Relaxed structures from a DFT study of an adlayer of NH on Co(0001)

They can include metastable forms and reference structures, such as a clean host or a free molecule. Learned potentials proposed many of the starting structures, and made any amorphous part.

A slab (Co64H8N8, net moment 92.3 μB), relaxed in rev-vdW-DF2 with the first 32 atoms held:
80
Lattice="9.913 0 0 -4.9565 8.5849 0 0 0 22.5" pbc="T T F"
Co 0 1.431 6
Co 2.478 1.431 6
Co 4.957 1.431 6
Co 7.435 1.431 6
Co -1.239 3.577 6
Co 1.239 3.577 6
Co 3.717 3.577 6
Co 6.196 3.577 6
Co -2.478 5.723 6
Co 0 5.723 6
Co 2.478 5.723 6
Co 4.957 5.723 6
Co -3.717 7.87 6
Co -1.239 7.87 6
Co 1.239 7.87 6
Co 3.717 7.87 6
Co 1.239 0.715 8.001
Co 3.717 0.715 8.001
Co 6.196 0.715 8.001
Co 8.674 0.715 8.001
Co 0 2.862 8.001
Co 2.478 2.862 8.001
Co 4.957 2.862 8.001
Co 7.435 2.862 8.001
Co -1.239 5.008 8.001
Co 1.239 5.008 8.001
Co 3.717 5.008 8.001
Co 6.196 5.008 8.001
Co -2.478 7.154 8.001
Co 0 7.154 8.001
Co 2.478 7.154 8.001
Co 4.957 7.154 8.001
Co 0.011 1.432 10
Co 2.469 1.433 9.986
Co 4.949 1.417 10.026
Co 7.42 1.438 10.02
Co -1.251 3.581 9.981
Co 1.246 3.568 10.022
Co 3.712 3.572 10.018
Co 6.208 3.575 9.997
Co 0.001 5.726 10.02
Co 2.474 5.732 10.016
Co 4.942 5.741 9.986
Co -1.245 7.862 10.021
Co 1.234 7.881 9.976
Co 3.719 7.863 9.997
Co -2.47 5.721 10.054
Co -3.705 7.877 10.063
Co 3.65 0.712 11.949
Co 8.7 0.704 11.91
Co -0.039 2.874 11.932
Co 6.08 5.007 11.933
Co 4.997 2.87 11.963
Co 1.285 4.98 11.973
Co 3.701 5.011 12.003
Co 2.489 7.157 11.965
Co 6.184 0.747 12.097
Co 1.205 0.762 12.139
Co 2.485 2.884 12.132
Co 7.414 2.873 12.108
Co -1.179 5.003 12.11
Co -0.005 7.173 12.063
Co -2.48 7.051 12.19
Co 4.923 7.182 12.153
N 9.8 0.101 13.23
N 2.532 1.41 13.215
N 6.142 2.182 13.231
N -1.189 3.53 13.195
N 2.492 4.358 13.224
N 6.092 6.284 13.222
N 1.289 7.855 13.163
N -1.129 6.422 13.26
H 2.59 1.389 14.241
H -1.129 3.494 14.221
H 2.514 4.414 14.248
H 6.114 6.209 14.246
H 1.3 7.82 14.191
H 9.781 0.11 14.257
H 6.12 2.195 14.258
H -1.083 6.396 14.287

A slab (Co64H8N8, net moment 91.9 μB), relaxed in rev-vdW-DF2 with the first 32 atoms held:
80
Lattice="9.913 0 0 -4.9565 8.5849 0 0 0 22.5" pbc="T T F"
Co 0 1.431 6
Co 2.478 1.431 6
Co 4.957 1.431 6
Co 7.435 1.431 6
Co -1.239 3.577 6
Co 1.239 3.577 6
Co 3.717 3.577 6
Co 6.196 3.577 6
Co -2.478 5.723 6
Co 0 5.723 6
Co 2.478 5.723 6
Co 4.957 5.723 6
Co -3.717 7.87 6
Co -1.239 7.87 6
Co 1.239 7.87 6
Co 3.717 7.87 6
Co 1.239 0.715 8.001
Co 3.717 0.715 8.001
Co 6.196 0.715 8.001
Co 8.674 0.715 8.001
Co 0 2.862 8.001
Co 2.478 2.862 8.001
Co 4.957 2.862 8.001
Co 7.435 2.862 8.001
Co -1.239 5.008 8.001
Co 1.239 5.008 8.001
Co 3.717 5.008 8.001
Co 6.196 5.008 8.001
Co -2.478 7.154 8.001
Co 0 7.154 8.001
Co 2.478 7.154 8.001
Co 4.957 7.154 8.001
Co 0 1.429 10.007
Co 2.469 1.426 9.998
Co 4.957 1.424 9.995
Co 7.41 1.429 10.018
Co -1.25 3.576 9.986
Co 1.225 3.574 10.005
Co 3.723 3.579 10.032
Co 6.208 3.594 9.976
Co -2.478 5.736 10.037
Co -0.008 5.722 10.018
Co 2.494 5.717 10.01
Co 4.954 5.728 9.982
Co 1.224 7.88 9.995
Co 3.731 7.865 9.996
Co -3.714 7.856 10.062
Co -1.227 7.885 10.083
Co 8.661 0.707 11.936
Co 5.026 2.892 11.929
Co 2.465 7.168 11.905
Co 0.007 2.837 11.98
Co 2.411 2.886 11.977
Co 7.408 2.859 11.964
Co 1.29 4.979 11.958
Co 6.158 5.017 11.952
Co 1.196 0.71 12.14
Co 6.196 0.709 12.119
Co 3.689 0.829 12.094
Co -1.259 4.989 12.082
Co 3.697 4.978 12.139
Co 0.049 7.071 12.128
Co 4.903 7.147 12.124
Co -2.38 7.199 12.18
N -1.256 3.496 13.144
N 9.76 0.03 13.217
N 4.967 1.583 13.178
N 2.412 4.245 13.221
N 5.006 5.68 13.21
N 1.359 7.796 13.192
N 2.506 0.122 13.251
N -1.176 6.343 13.269
H 9.755 0.032 14.244
H 4.95 1.612 14.206
H -1.266 3.453 14.17
H 2.357 4.208 14.245
H 5.061 5.646 14.236
H 1.401 7.769 14.219
H 2.523 0.123 14.279
H -1.146 6.329 14.297

A slab (Co64H9N9, net moment 90.4 μB), relaxed in rev-vdW-DF2 with the first 32 atoms held:
82
Lattice="9.913 0 0 -4.9565 8.5849 0 0 0 22.5" pbc="T T F"
Co 0 1.431 6
Co 2.478 1.431 6
Co 4.957 1.431 6
Co 7.435 1.431 6
Co -1.239 3.577 6
Co 1.239 3.577 6
Co 3.717 3.577 6
Co 6.196 3.577 6
Co -2.478 5.723 6
Co 0 5.723 6
Co 2.478 5.723 6
Co 4.957 5.723 6
Co -3.717 7.87 6
Co -1.239 7.87 6
Co 1.239 7.87 6
Co 3.717 7.87 6
Co 1.239 0.715 8.001
Co 3.717 0.715 8.001
Co 6.196 0.715 8.001
Co 8.674 0.715 8.001
Co 0 2.862 8.001
Co 2.478 2.862 8.001
Co 4.957 2.862 8.001
Co 7.435 2.862 8.001
Co -1.239 5.008 8.001
Co 1.239 5.008 8.001
Co 3.717 5.008 8.001
Co 6.196 5.008 8.001
Co -2.478 7.154 8.001
Co 0 7.154 8.001
Co 2.478 7.154 8.001
Co 4.957 7.154 8.001
Co 0.006 1.434 9.989
Co 2.458 1.443 10.034
Co 4.947 1.426 10.046
Co 7.418 1.438 9.998
Co -1.24 3.578 9.952
Co 1.239 3.57 9.989
Co 6.198 3.582 10.012
Co -2.481 5.718 10.012
Co -0.015 5.734 9.998
Co 2.491 5.727 9.987
Co 4.956 5.724 9.985
Co -1.239 7.88 10.046
Co 1.22 7.881 9.974
Co 3.72 7.857 9.987
Co 3.726 3.585 10.055
Co -3.72 7.858 10.055
Co 8.685 0.697 11.883
Co 0.046 2.835 11.942
Co 1.261 5.007 11.883
Co 6.139 5.04 11.946
Co 2.44 7.176 11.912
Co 7.459 2.866 12.033
Co -1.231 4.985 12.033
Co 6.222 0.708 12.102
Co 3.619 0.772 12.112
Co 5.019 2.82 12.124
Co 3.682 5.062 12.123
Co -2.411 7.121 12.124
Co 0.02 7.135 12.102
Co 4.892 7.158 12.123
Co 1.16 0.696 12.169
Co 2.456 2.94 12.169
N -1.156 3.529 13.13
N 9.706 0.035 13.227
N 6.327 2.141 13.227
N 3.721 2.198 13.233
N 2.345 4.454 13.227
N 5.007 5.694 13.217
N -1.169 6.328 13.227
N 1.307 7.83 13.191
N -2.521 8.556 13.233
H -1.147 3.524 14.158
H 5.04 5.675 14.244
H 1.372 7.793 14.217
H 9.668 0.039 14.254
H 6.348 2.142 14.255
H 3.735 2.173 14.262
H 2.322 4.485 14.254
H -1.16 6.309 14.255
H -2.493 8.556 14.262

A slab (Co64H9N9, net moment 90.9 μB), relaxed in rev-vdW-DF2 with the first 32 atoms held:
82
Lattice="9.913 0 0 -4.9565 8.5849 0 0 0 22.5" pbc="T T F"
Co 0 1.431 6
Co 2.478 1.431 6
Co 4.957 1.431 6
Co 7.435 1.431 6
Co -1.239 3.577 6
Co 1.239 3.577 6
Co 3.717 3.577 6
Co 6.196 3.577 6
Co -2.478 5.723 6
Co 0 5.723 6
Co 2.478 5.723 6
Co 4.957 5.723 6
Co -3.717 7.87 6
Co -1.239 7.87 6
Co 1.239 7.87 6
Co 3.717 7.87 6
Co 1.239 0.715 8.001
Co 3.717 0.715 8.001
Co 6.196 0.715 8.001
Co 8.674 0.715 8.001
Co 0 2.862 8.001
Co 2.478 2.862 8.001
Co 4.957 2.862 8.001
Co 7.435 2.862 8.001
Co -1.239 5.008 8.001
Co 1.239 5.008 8.001
Co 3.717 5.008 8.001
Co 6.196 5.008 8.001
Co -2.478 7.154 8.001
Co 0 7.154 8.001
Co 2.478 7.154 8.001
Co 4.957 7.154 8.001
Co 0.01 1.444 10.031
Co 2.462 1.442 10.035
Co 4.959 1.431 10.011
Co 7.423 1.44 10.008
Co -1.258 3.574 9.951
Co 1.227 3.57 9.998
Co 3.726 3.58 9.982
Co 6.189 3.58 10.03
Co -2.474 5.732 10.005
Co -0.007 5.722 10.014
Co 2.509 5.713 10.011
Co 4.952 5.726 9.997
Co -1.233 7.858 10.045
Co 1.238 7.872 9.975
Co 3.72 7.864 9.995
Co -3.714 7.873 10.053
Co 3.683 0.719 11.941
Co 8.668 0.688 11.909
Co 1.282 5.028 11.88
Co 6.193 5.069 11.941
Co 2.468 7.142 11.948
Co -0.029 2.91 12.048
Co 2.439 2.907 12.049
Co -1.272 5.006 12.036
Co 6.191 0.705 12.085
Co 4.953 2.822 12.079
Co 7.384 2.843 12.058
Co 3.726 5.029 12.127
Co 0.039 7.104 12.112
Co 4.92 7.187 12.085
Co -2.395 7.168 12.175
Co 1.197 0.758 12.358
N 6.187 2.127 13.231
N 1.198 2.372 13.25
N 3.688 3.527 13.188
N -1.301 3.578 13.165
N 5.047 5.771 13.187
N -1.154 6.327 13.249
N 1.317 7.838 13.194
N 4.726 8.567 13.248
N 2.616 0.053 13.258
H 3.698 3.504 14.217
H -1.296 3.602 14.194
H 5.083 5.727 14.214
H 1.365 7.833 14.221
H 2.78 0.053 14.274
H 6.21 2.128 14.259
H 1.205 2.489 14.273
H -1.128 6.277 14.277
H 4.617 8.514 14.27

A slab (Co64H9N9, net moment 90.9 μB), relaxed in rev-vdW-DF2 with the first 32 atoms held:
82
Lattice="9.913 0 0 -4.9565 8.5849 0 0 0 22.5" pbc="T T F"
Co 0 1.431 6
Co 2.478 1.431 6
Co 4.957 1.431 6
Co 7.435 1.431 6
Co -1.239 3.577 6
Co 1.239 3.577 6
Co 3.717 3.577 6
Co 6.196 3.577 6
Co -2.478 5.723 6
Co 0 5.723 6
Co 2.478 5.723 6
Co 4.957 5.723 6
Co -3.717 7.87 6
Co -1.239 7.87 6
Co 1.239 7.87 6
Co 3.717 7.87 6
Co 1.239 0.715 8.001
Co 3.717 0.715 8.001
Co 6.196 0.715 8.001
Co 8.674 0.715 8.001
Co 0 2.862 8.001
Co 2.478 2.862 8.001
Co 4.957 2.862 8.001
Co 7.435 2.862 8.001
Co -1.239 5.008 8.001
Co 1.239 5.008 8.001
Co 3.717 5.008 8.001
Co 6.196 5.008 8.001
Co -2.478 7.154 8.001
Co 0 7.154 8.001
Co 2.478 7.154 8.001
Co 4.957 7.154 8.001
Co 0.02 1.436 9.999
Co 2.481 1.437 9.965
Co 4.964 1.437 10.006
Co 7.429 1.426 10.002
Co -1.249 3.587 9.973
Co 1.252 3.568 9.988
Co -2.48 5.716 9.996
Co -0.015 5.731 10.015
Co 2.487 5.729 10.031
Co 4.934 5.737 10.04
Co -3.727 7.872 10.008
Co -1.238 7.873 10.008
Co 1.226 7.862 9.957
Co 3.708 7.861 10.046
Co 3.725 3.575 10.053
Co 6.2 3.573 10.054
Co 3.704 0.751 11.915
Co 8.733 0.753 11.935
Co -0.031 2.906 11.916
Co 1.232 4.965 11.915
Co 6.178 0.696 12.029
Co 6.142 5.081 11.965
Co -2.499 7.106 11.953
Co 1.266 0.72 12.063
Co 2.445 2.842 12.086
Co 7.474 2.811 12.101
Co -1.272 5.016 12.103
Co -0.068 7.139 12.068
Co 2.44 7.16 12.07
Co 5.044 2.861 12.168
Co 4.946 7.228 12.199
Co 3.67 4.996 12.335
N -0.001 0.177 13.224
N 2.556 1.385 13.177
N 6.286 2.024 13.238
N -1.177 3.558 13.195
N 2.244 4.223 13.24
N 5.096 4.325 13.246
N -1.326 6.466 13.22
N 1.173 7.863 13.171
N 3.635 6.554 13.274
H 2.556 1.361 14.205
H -1.135 3.53 14.222
H -1.326 6.485 14.247
H 1.17 7.903 14.2
H -0.029 0.227 14.25
H 6.316 1.979 14.265
H 2.151 4.193 14.264
H 5.257 4.347 14.262
H 3.569 6.646 14.298

A slab (Co64H9N9, net moment 90.2 μB), relaxed in rev-vdW-DF2 with the first 32 atoms held:
82
Lattice="9.913 0 0 -4.9565 8.5849 0 0 0 22.5" pbc="T T F"
Co 0 1.431 6
Co 2.478 1.431 6
Co 4.957 1.431 6
Co 7.435 1.431 6
Co -1.239 3.577 6
Co 1.239 3.577 6
Co 3.717 3.577 6
Co 6.196 3.577 6
Co -2.478 5.723 6
Co 0 5.723 6
Co 2.478 5.723 6
Co 4.957 5.723 6
Co -3.717 7.87 6
Co -1.239 7.87 6
Co 1.239 7.87 6
Co 3.717 7.87 6
Co 1.239 0.715 8.001
Co 3.717 0.715 8.001
Co 6.196 0.715 8.001
Co 8.674 0.715 8.001
Co 0 2.862 8.001
Co 2.478 2.862 8.001
Co 4.957 2.862 8.001
Co 7.435 2.862 8.001
Co -1.239 5.008 8.001
Co 1.239 5.008 8.001
Co 3.717 5.008 8.001
Co 6.196 5.008 8.001
Co -2.478 7.154 8.001
Co 0 7.154 8.001
Co 2.478 7.154 8.001
Co 4.957 7.154 8.001
Co 0.006 1.412 9.988
Co 4.967 1.418 10.021
Co 7.421 1.432 10.007
Co -1.25 3.585 10.004
Co 1.244 3.58 10.034
Co 3.709 3.579 10.008
Co 6.187 3.583 10.015
Co -2.486 5.719 9.996
Co -0.002 5.73 9.984
Co 2.476 5.724 10.031
Co 4.958 5.72 9.962
Co -3.723 7.869 9.995
Co -1.207 7.864 10.04
Co 1.234 7.886 10.043
Co 3.717 7.858 9.967
Co 2.492 1.427 10.052
Co 8.715 0.664 11.945
Co -0.007 2.799 11.913
Co 4.908 2.842 11.927
Co -2.481 7.185 11.906
Co 4.916 7.198 11.948
Co -1.288 4.998 12.049
Co 2.512 7.193 11.957
Co 3.7 0.681 12.141
Co 7.452 2.92 12.062
Co 1.25 4.993 12.09
Co 3.717 5.009 12.056
Co 6.188 5.02 12.06
Co 0.024 7.119 12.129
Co 1.233 0.675 12.162
Co 2.41 2.893 12.18
Co 6.21 0.763 12.308
N 4.95 5.812 13.144
N 7.673 1.506 13.171
N 4.827 1.59 13.233
N 1.07 2.142 13.227
N 7.399 4.327 13.219
N -0.06 5.625 13.192
N 1.336 7.775 13.217
N -2.466 8.425 13.231
N 2.524 4.384 13.251
H 7.79 1.525 14.194
H -2.48 4.338 14.247
H -0.056 5.613 14.222
H 4.933 5.833 14.171
H 1.404 7.643 14.237
H 4.786 1.677 14.258
H 1.043 2.198 14.253
H 2.517 4.432 14.28
H -2.465 8.409 14.259

A slab (Co64H10N10, net moment 89.4 μB), relaxed in rev-vdW-DF2 with the first 32 atoms held:
84
Lattice="9.913 0 0 -4.9565 8.5849 0 0 0 22.5" pbc="T T F"
Co 0 1.431 6
Co 2.478 1.431 6
Co 4.957 1.431 6
Co 7.435 1.431 6
Co -1.239 3.577 6
Co 1.239 3.577 6
Co 3.717 3.577 6
Co 6.196 3.577 6
Co -2.478 5.723 6
Co 0 5.723 6
Co 2.478 5.723 6
Co 4.957 5.723 6
Co -3.717 7.87 6
Co -1.239 7.87 6
Co 1.239 7.87 6
Co 3.717 7.87 6
Co 1.239 0.715 8.001
Co 3.717 0.715 8.001
Co 6.196 0.715 8.001
Co 8.674 0.715 8.001
Co 0 2.862 8.001
Co 2.478 2.862 8.001
Co 4.957 2.862 8.001
Co 7.435 2.862 8.001
Co -1.239 5.008 8.001
Co 1.239 5.008 8.001
Co 3.717 5.008 8.001
Co 6.196 5.008 8.001
Co -2.478 7.154 8.001
Co 0 7.154 8.001
Co 2.478 7.154 8.001
Co 4.957 7.154 8.001
Co 1.238 7.871 9.932
Co 0.018 1.432 9.979
Co 2.482 1.429 9.967
Co 4.957 1.432 9.993
Co 7.423 1.439 9.988
Co -1.254 3.586 9.967
Co 1.248 3.561 9.979
Co -0.013 5.73 9.988
Co 2.491 5.73 10.026
Co -1.24 7.869 9.993
Co 3.718 7.855 10.026
Co 3.719 3.578 10.055
Co 6.196 3.591 10.052
Co -2.49 5.716 10.052
Co 4.942 5.731 10.083
Co -3.718 7.868 10.055
Co 3.679 0.738 11.914
Co 8.708 0.759 11.886
Co -0.04 2.885 11.905
Co 1.218 4.957 11.886
Co 6.188 0.717 11.992
Co -0.005 7.16 11.992
Co 2.456 7.167 12.033
Co 1.239 0.77 12.076
Co 2.431 2.834 12.076
Co 5.016 2.836 12.116
Co 7.462 2.844 12.092
Co -1.21 4.994 12.092
Co -2.426 7.116 12.116
Co 6.119 5.052 12.159
Co 3.609 4.978 12.362
Co 4.929 7.263 12.362
N 1.202 7.891 13.123
N -0.075 0.302 13.237
N 2.555 1.386 13.187
N 6.272 2.033 13.205
N -1.175 3.54 13.195
N 2.179 4.207 13.237
N -1.103 6.429 13.205
N 4.963 4.207 13.286
N -3.64 6.477 13.286
N 3.547 6.537 13.304
H 2.554 1.387 14.216
H 6.28 1.983 14.233
H -1.137 3.518 14.222
H -1.056 6.448 14.233
H 1.176 7.906 14.153
H -0.088 0.42 14.26
H 2.071 4.159 14.26
H 5.053 4.158 14.311
H -3.552 6.423 14.311
H 3.402 6.621 14.322

A slab (Co64H10N10, net moment 88.3 μB), relaxed in rev-vdW-DF2 with the first 32 atoms held:
84
Lattice="9.913 0 0 -4.9565 8.5849 0 0 0 22.5" pbc="T T F"
Co 0 1.431 6
Co 2.478 1.431 6
Co 4.957 1.431 6
Co 7.435 1.431 6
Co -1.239 3.577 6
Co 1.239 3.577 6
Co 3.717 3.577 6
Co 6.196 3.577 6
Co -2.478 5.723 6
Co 0 5.723 6
Co 2.478 5.723 6
Co 4.957 5.723 6
Co -3.717 7.87 6
Co -1.239 7.87 6
Co 1.239 7.87 6
Co 3.717 7.87 6
Co 1.239 0.715 8.001
Co 3.717 0.715 8.001
Co 6.196 0.715 8.001
Co 8.674 0.715 8.001
Co 0 2.862 8.001
Co 2.478 2.862 8.001
Co 4.957 2.862 8.001
Co 7.435 2.862 8.001
Co -1.239 5.008 8.001
Co 1.239 5.008 8.001
Co 3.717 5.008 8.001
Co 6.196 5.008 8.001
Co -2.478 7.154 8.001
Co 0 7.154 8.001
Co 2.478 7.154 8.001
Co 4.957 7.154 8.001
Co 0.011 1.438 9.976
Co 2.487 1.435 9.954
Co 4.95 1.439 10.032
Co 7.415 1.429 9.977
Co -1.243 3.589 9.969
Co 1.253 3.577 10
Co 6.197 3.589 10.04
Co -2.474 5.703 10.024
Co -0.012 5.719 9.958
Co 2.485 5.712 10.039
Co -3.734 7.884 10.032
Co -1.238 7.882 9.98
Co 1.232 7.864 9.977
Co 3.729 7.856 10.006
Co 3.728 3.578 10.052
Co 4.947 5.728 10.082
Co 8.673 0.726 11.894
Co -0.024 2.871 11.91
Co -2.487 7.146 11.896
Co 2.507 7.207 11.935
Co 7.47 2.825 12.032
Co 2.469 2.853 12.048
Co 1.212 5.003 12.037
Co -0.012 7.163 11.99
Co 3.703 0.696 12.051
Co 6.187 0.661 12.083
Co 1.224 0.789 12.052
Co 5.052 2.884 12.133
Co -1.251 4.988 12.093
Co 6.176 5.078 12.16
Co 3.645 5.018 12.374
Co 4.97 7.264 12.409
N 0.006 5.799 13.15
N -0.074 0.327 13.234
N 2.5 1.431 13.179
N 6.335 2.073 13.198
N -1.214 3.494 13.162
N 2.268 4.183 13.246
N -0.049 8.51 13.177
N 5.011 4.259 13.295
N -3.478 6.515 13.266
N 3.518 6.592 13.309
H 2.48 1.448 14.209
H 6.366 2.099 14.227
H -1.183 3.47 14.19
H 0.048 5.818 14.179
H -0.056 8.488 14.206
H -0.095 0.485 14.251
H 2.165 4.123 14.271
H 5.11 4.236 14.321
H -3.333 6.499 14.284
H 3.34 6.677 14.32

A slab (Co64H10N10, net moment 88.9 μB), relaxed in rev-vdW-DF2 with the first 32 atoms held:
84
Lattice="9.913 0 0 -4.9565 8.5849 0 0 0 22.5" pbc="T T F"
Co 0 1.431 6
Co 2.478 1.431 6
Co 4.957 1.431 6
Co 7.435 1.431 6
Co -1.239 3.577 6
Co 1.239 3.577 6
Co 3.717 3.577 6
Co 6.196 3.577 6
Co -2.478 5.723 6
Co 0 5.723 6
Co 2.478 5.723 6
Co 4.957 5.723 6
Co -3.717 7.87 6
Co -1.239 7.87 6
Co 1.239 7.87 6
Co 3.717 7.87 6
Co 1.239 0.715 8.001
Co 3.717 0.715 8.001
Co 6.196 0.715 8.001
Co 8.674 0.715 8.001
Co 0 2.862 8.001
Co 2.478 2.862 8.001
Co 4.957 2.862 8.001
Co 7.435 2.862 8.001
Co -1.239 5.008 8.001
Co 1.239 5.008 8.001
Co 3.717 5.008 8.001
Co 6.196 5.008 8.001
Co -2.478 7.154 8.001
Co 0 7.154 8.001
Co 2.478 7.154 8.001
Co 4.957 7.154 8.001
Co 0.019 1.437 9.977
Co 2.491 1.425 9.967
Co 4.937 1.415 10.043
Co 7.426 1.433 9.99
Co -1.252 3.583 9.978
Co 1.247 3.575 9.986
Co 3.73 3.577 10.04
Co 6.195 3.575 10.05
Co -2.494 5.715 9.998
Co -0.016 5.747 9.99
Co 2.495 5.719 10.021
Co -1.234 7.872 9.979
Co 1.235 7.861 9.955
Co 3.727 7.853 10.012
Co 4.943 5.726 10.081
Co -3.718 7.872 10.067
Co 8.726 0.742 11.888
Co -0.031 2.898 11.921
Co -1.228 4.987 11.949
Co 1.187 4.997 11.913
Co 6.234 0.709 12.012
Co 2.45 2.879 12.026
Co -2.449 7.088 12.022
Co 0.033 7.127 12.036
Co 2.519 7.147 12.013
Co 3.675 0.705 12.07
Co 1.216 0.813 12.074
Co 5.042 2.818 12.123
Co 7.485 2.838 12.115
Co 6.153 5.019 12.13
Co 3.641 4.98 12.352
Co 4.996 7.242 12.387
N -1.234 7.793 13.139
N 1.31 7.855 13.123
N -0.061 0.285 13.247
N 2.487 1.51 13.186
N 6.292 2.026 13.226
N -1.163 3.626 13.178
N 2.196 4.233 13.214
N 4.984 4.199 13.275
N -3.533 6.415 13.274
N 3.599 6.526 13.303
H 2.452 1.517 14.216
H -1.104 3.653 14.204
H 2.101 4.142 14.235
H -1.258 7.792 14.169
H 1.301 7.893 14.153
H -0.092 0.423 14.267
H 6.292 1.995 14.255
H 5.091 4.177 14.3
H -3.399 6.39 14.296
H 3.424 6.611 14.316

A slab (Co64H10N10, net moment 89.1 μB), relaxed in rev-vdW-DF2 with the first 32 atoms held:
84
Lattice="9.913 0 0 -4.9565 8.5849 0 0 0 22.5" pbc="T T F"
Co 0 1.431 6
Co 2.478 1.431 6
Co 4.957 1.431 6
Co 7.435 1.431 6
Co -1.239 3.577 6
Co 1.239 3.577 6
Co 3.717 3.577 6
Co 6.196 3.577 6
Co -2.478 5.723 6
Co 0 5.723 6
Co 2.478 5.723 6
Co 4.957 5.723 6
Co -3.717 7.87 6
Co -1.239 7.87 6
Co 1.239 7.87 6
Co 3.717 7.87 6
Co 1.239 0.715 8.001
Co 3.717 0.715 8.001
Co 6.196 0.715 8.001
Co 8.674 0.715 8.001
Co 0 2.862 8.001
Co 2.478 2.862 8.001
Co 4.957 2.862 8.001
Co 7.435 2.862 8.001
Co -1.239 5.008 8.001
Co 1.239 5.008 8.001
Co 3.717 5.008 8.001
Co 6.196 5.008 8.001
Co -2.478 7.154 8.001
Co 0 7.154 8.001
Co 2.478 7.154 8.001
Co 4.957 7.154 8.001
Co 0.023 1.435 9.977
Co 2.489 1.436 9.955
Co 4.938 1.421 10.044
Co 7.423 1.427 9.992
Co -1.26 3.594 9.983
Co 1.256 3.583 9.967
Co 3.732 3.579 10.034
Co -2.488 5.72 9.991
Co -0.04 5.743 10.033
Co 2.488 5.721 10.014
Co 4.944 5.731 10.029
Co -1.24 7.877 10.002
Co 1.226 7.86 9.961
Co 3.722 7.859 10.02
Co 6.197 3.576 10.06
Co -3.7 7.862 10.05
Co 8.733 0.751 11.909
Co -0.016 2.902 11.868
Co 1.188 5.001 11.914
Co 6.224 0.704 12.026
Co 2.437 2.898 12.017
Co 2.499 7.146 12.022
Co 3.674 0.749 12.056
Co 1.224 0.764 12.051
Co 5.04 2.828 12.15
Co 7.49 2.78 12.117
Co -1.259 4.973 12.122
Co 6.127 5.019 12.055
Co -2.48 7.123 12.051
Co 0.02 7.147 12.062
Co 4.939 7.257 12.168
Co 3.655 4.992 12.306
N -1.243 7.882 13.139
N -0.018 0.183 13.218
N 2.455 1.528 13.166
N 6.274 2.023 13.245
N -1.109 3.479 13.194
N 2.22 4.253 13.207
N -2.575 5.715 13.182
N 3.67 6.537 13.249
N 1.306 7.851 13.15
N 5.009 4.259 13.257
H -0.057 0.234 14.244
H 2.422 1.522 14.196
H -1.084 3.451 14.222
H 2.142 4.169 14.23
H -2.572 5.703 14.212
H -1.252 7.874 14.169
H 1.301 7.898 14.18
H 6.293 1.98 14.273
H 5.131 4.274 14.28
H 3.565 6.642 14.269

A slab (Co64H12N12, net moment 85.6 μB), relaxed in rev-vdW-DF2 with the first 32 atoms held:
88
Lattice="9.913 0 0 -4.9565 8.5849 0 0 0 22.5" pbc="T T F"
Co 0 1.431 6
Co 2.478 1.431 6
Co 4.957 1.431 6
Co 7.435 1.431 6
Co -1.239 3.577 6
Co 1.239 3.577 6
Co 3.717 3.577 6
Co 6.196 3.577 6
Co -2.478 5.723 6
Co 0 5.723 6
Co 2.478 5.723 6
Co 4.957 5.723 6
Co -3.717 7.87 6
Co -1.239 7.87 6
Co 1.239 7.87 6
Co 3.717 7.87 6
Co 1.239 0.715 8.001
Co 3.717 0.715 8.001
Co 6.196 0.715 8.001
Co 8.674 0.715 8.001
Co 0 2.862 8.001
Co 2.478 2.862 8.001
Co 4.957 2.862 8.001
Co 7.435 2.862 8.001
Co -1.239 5.008 8.001
Co 1.239 5.008 8.001
Co 3.717 5.008 8.001
Co 6.196 5.008 8.001
Co -2.478 7.154 8.001
Co 0 7.154 8.001
Co 2.478 7.154 8.001
Co 4.957 7.154 8.001
Co -0.012 1.423 10.007
Co 2.475 1.431 10.008
Co 4.953 1.428 10.009
Co 7.444 1.447 9.993
Co -1.246 3.573 9.968
Co 1.237 3.575 10.007
Co 3.714 3.575 10.012
Co 6.216 3.575 9.992
Co -2.49 5.716 10.007
Co -0.003 5.723 10.008
Co 2.475 5.721 10.009
Co 4.966 5.74 9.993
Co -3.724 7.866 9.968
Co -1.241 7.867 10.007
Co 1.236 7.868 10.012
Co 3.738 7.868 9.992
Co 1.247 0.741 11.996
Co 6.189 0.719 12.038
Co 8.667 0.715 12.047
Co 0.023 2.86 11.997
Co 4.954 2.858 12.037
Co -1.231 5.033 11.996
Co 3.711 5.011 12.038
Co 6.188 5.008 12.047
Co -2.455 7.153 11.997
Co 2.476 7.15 12.037
Co 3.761 0.742 12.088
Co 1.283 5.034 12.088
Co 7.48 2.891 12.187
Co 5.002 7.184 12.188
Co 2.451 2.847 12.261
Co -0.027 7.14 12.261
N 5.002 0.066 13.222
N 7.419 1.389 13.17
N 1.088 2.061 13.2
N 3.796 2.155 13.221
N 6.149 3.59 13.169
N -1.078 3.674 13.151
N 2.524 4.358 13.222
N 4.941 5.682 13.171
N -1.39 6.354 13.2
N 1.318 6.447 13.221
N 3.671 7.882 13.169
N -3.557 7.966 13.151
H 7.401 1.343 14.201
H 1.017 2.019 14.228
H 3.877 2.148 14.25
H 6.097 3.599 14.2
H -1.04 3.697 14.182
H 4.923 5.635 14.202
H -1.461 6.312 14.228
H 1.399 6.44 14.25
H 3.618 7.891 14.2
H -3.518 7.99 14.182
H 5.034 0.137 14.251
H 2.557 4.43 14.251
